Relaxed structures: P63/mmc AuSn(0001) on Fm-3m Ag(111)

3 cells of AuSn(0001) on 7 of Ag(111), with [01-10] along [2-31]; the film is strained by +1.7% and +1.7% in the plane and −0.9% along its normal. The learned potential PET-MAD placed the film on the substrate, for up to three pairs of terminations. DFT then relaxed up to 6 Å on each side of the interface, with the rest of the substrate held and the rest of the film rigid, and the same atoms of each slab alone.

The interface (35 Ag, 15 Au and 15 Sn atoms), relaxed in r2SCAN+rVV10:
65
Lattice="-1.4434 7.5003 0 -5.7737 -5.0002 0 0 0 38.4" pbc="T T F"
Ag -5.772 -3.334 7.231
Ag -4.329 -0.834 7.231
Ag -1.442 -0.834 7.231
Ag -5.772 1.666 7.231
Ag -2.886 1.666 7.231
Ag -4.329 4.166 7.231
Ag -1.442 4.166 7.231
Ag -4.329 -2.504 9.59
Ag -5.773 -0.004 9.59
Ag -2.886 -0.004 9.59
Ag -4.329 2.496 9.59
Ag -1.442 2.496 9.59
Ag -2.886 4.996 9.59
Ag -1.442 7.497 9.59
Ag -5.774 -1.667 11.94
Ag -2.887 -1.667 11.94
Ag -4.33 0.833 11.94
Ag -1.443 0.833 11.94
Ag -5.774 3.333 11.94
Ag -2.887 3.333 11.94
Ag -1.443 5.834 11.94
Ag -4.33 -0.843 14.229
Ag -1.39 -0.843 14.302
Ag -5.782 1.709 14.284
Ag -2.893 1.692 14.268
Ag -1.459 4.138 14.286
Ag -4.325 4.198 14.297
Ag -5.799 -3.344 14.364
Ag -5.758 0.021 16.493
Ag -2.898 -0.009 16.487
Ag -4.343 -2.452 16.636
Ag -4.327 2.503 16.619
Ag -2.881 5.003 16.702
Ag -1.461 2.505 16.772
Ag -7.214 2.495 16.929
Sn -6.611 -0.407 19.014
Sn -2.213 0.473 19.037
Sn -5.149 3.771 19.017
Au -4.177 -1.211 20.03
Au -7.056 2.102 20.084
Au -2.749 2.955 20.061
Sn -6.103 -2.867 21.497
Sn -4.653 1.275 21.493
Sn -3.227 5.451 21.492
Au -4.156 -1.222 22.885
Au -7.047 2.109 22.891
Au -2.718 2.949 22.891
Sn -6.547 -0.395 24.27
Sn -2.217 0.438 24.27
Sn -5.104 3.772 24.27
Au -4.141 -1.229 25.653
Au -7.028 2.105 25.653
Au -2.698 2.938 25.653
Sn -6.061 -2.892 27.088
Sn -4.617 1.274 27.088
Sn -3.174 5.441 27.088
Au -4.135 -1.221 28.417
Au -7.021 2.113 28.417
Au -2.691 2.946 28.417
Sn -6.55 -0.401 30.058
Sn -2.22 0.432 30.058
Sn -5.106 3.766 30.058
Au -4.146 -1.24 31.181
Au -7.032 2.094 31.181
Au -2.702 2.927 31.181

The strained slab of P63/mmc AuSn(0001) alone (15 Au and 15 Sn atoms), relaxed in r2SCAN+rVV10:
30
Lattice="-1.4434 7.5003 0 -5.7737 -5.0002 0 0 0 25.6" pbc="T T F"
Sn -6.601 -0.375 6.686
Sn -2.271 0.459 6.686
Sn -5.157 3.792 6.686
Au -4.195 -1.208 7.798
Au -7.082 2.125 7.798
Au -2.751 2.958 7.798
Sn -6.124 -2.873 9.197
Sn -4.681 1.294 9.197
Sn -3.237 5.461 9.197
Au -4.188 -1.21 10.631
Au -7.074 2.123 10.631
Au -2.744 2.956 10.631
Sn -6.58 -0.381 12.008
Sn -2.25 0.452 12.008
Sn -5.137 3.786 12.008
Au -4.175 -1.215 13.392
Au -7.061 2.119 13.392
Au -2.731 2.952 13.392
Sn -6.094 -2.878 14.827
Sn -4.651 1.288 14.827
Sn -3.208 5.455 14.827
Au -4.168 -1.207 16.156
Au -7.055 2.126 16.156
Au -2.725 2.96 16.156
Sn -6.583 -0.387 17.797
Sn -2.253 0.446 17.797
Sn -5.14 3.78 17.797
Au -4.179 -1.226 18.92
Au -7.066 2.108 18.92
Au -2.736 2.941 18.92

The interface (35 Ag, 15 Au and 15 Sn atoms), relaxed in r2SCAN+rVV10:
65
Lattice="-1.4434 7.5003 0 -5.7737 -5.0002 0 0 0 38.4" pbc="T T F"
Ag -5.772 -3.334 7.3
Ag -4.329 -0.834 7.3
Ag -1.442 -0.834 7.3
Ag -5.772 1.666 7.3
Ag -2.886 1.666 7.3
Ag -4.329 4.166 7.3
Ag -1.442 4.166 7.3
Ag -4.329 -2.504 9.659
Ag -5.773 -0.004 9.659
Ag -2.886 -0.004 9.659
Ag -4.329 2.496 9.659
Ag -1.442 2.496 9.659
Ag -2.886 4.996 9.659
Ag -1.442 7.497 9.659
Ag -5.774 -1.667 12.009
Ag -2.887 -1.667 12.009
Ag -4.33 0.833 12.009
Ag -1.443 0.833 12.009
Ag -5.774 3.333 12.009
Ag -2.887 3.333 12.009
Ag -1.443 5.834 12.009
Ag -1.399 -0.859 14.322
Ag -4.339 -0.826 14.292
Ag -4.334 4.158 14.336
Ag -5.824 -3.365 14.4
Ag -5.766 1.689 14.412
Ag -2.891 1.716 14.387
Ag -1.415 4.141 14.402
Ag -2.851 -0.054 16.519
Ag -4.341 -2.458 16.57
Ag -5.709 0.006 16.716
Ag -2.94 4.973 16.654
Ag -4.324 2.486 16.878
Ag -1.469 7.452 16.901
Ag -1.422 2.503 16.986
Au -4.367 -3.687 18.92
Au -2.954 1.013 18.92
Au -1.506 4.746 18.917
Sn -4.811 -0.986 20.012
Sn -0.636 -0.168 20.111
Sn -3.474 3.298 20.356
Au -4.51 -3.391 21.63
Au -3.023 0.677 21.623
Au -1.509 4.938 21.635
Sn -5.404 1.576 22.947
Sn -1.097 2.401 22.945
Sn -2.528 -1.769 22.974
Au -4.467 -3.434 24.373
Au -3.024 0.733 24.373
Au -1.58 4.9 24.373
Sn -4.948 -0.934 25.756
Sn -0.618 -0.1 25.756
Sn -3.505 3.233 25.756
Au -4.465 -3.431 27.148
Au -3.021 0.736 27.148
Au -1.578 4.903 27.148
Sn -2.539 -1.765 28.552
Sn -5.426 1.569 28.552
Sn -1.096 2.402 28.552
Au -4.464 -3.43 29.993
Au -3.021 0.736 29.993
Au -1.577 4.903 29.993
Sn -4.945 -0.929 31.085
Sn -0.614 -0.096 31.085
Sn -3.501 3.237 31.085

The strained slab of P63/mmc AuSn(0001) alone (15 Au and 15 Sn atoms), relaxed in r2SCAN+rVV10:
30
Lattice="-1.4434 7.5003 0 -5.7737 -5.0002 0 0 0 25.6" pbc="T T F"
Sn -5.441 1.552 7.045
Sn -2.555 -1.792 7.056
Sn -1.109 2.379 7.059
Au -4.966 -0.944 7.915
Au -0.636 -0.122 7.921
Au -3.522 3.213 7.933
Au -4.495 -3.444 9.111
Au -3.043 0.713 9.115
Au -1.598 4.884 9.114
Sn -2.543 -1.787 10.485
Sn -5.43 1.55 10.481
Sn -1.101 2.382 10.488
Au -4.452 -3.453 11.896
Au -3.009 0.714 11.896
Au -1.565 4.88 11.896
Sn -4.933 -0.953 13.279
Sn -0.603 -0.12 13.279
Sn -3.49 3.214 13.279
Au -4.45 -3.45 14.671
Au -3.006 0.716 14.671
Au -1.563 4.883 14.671
Sn -2.525 -1.785 16.075
Sn -5.412 1.549 16.075
Sn -1.081 2.382 16.075
Au -4.449 -3.45 17.516
Au -3.006 0.717 17.516
Au -1.562 4.884 17.516
Sn -4.93 -0.949 18.607
Sn -0.6 -0.116 18.607
Sn -3.486 3.218 18.607
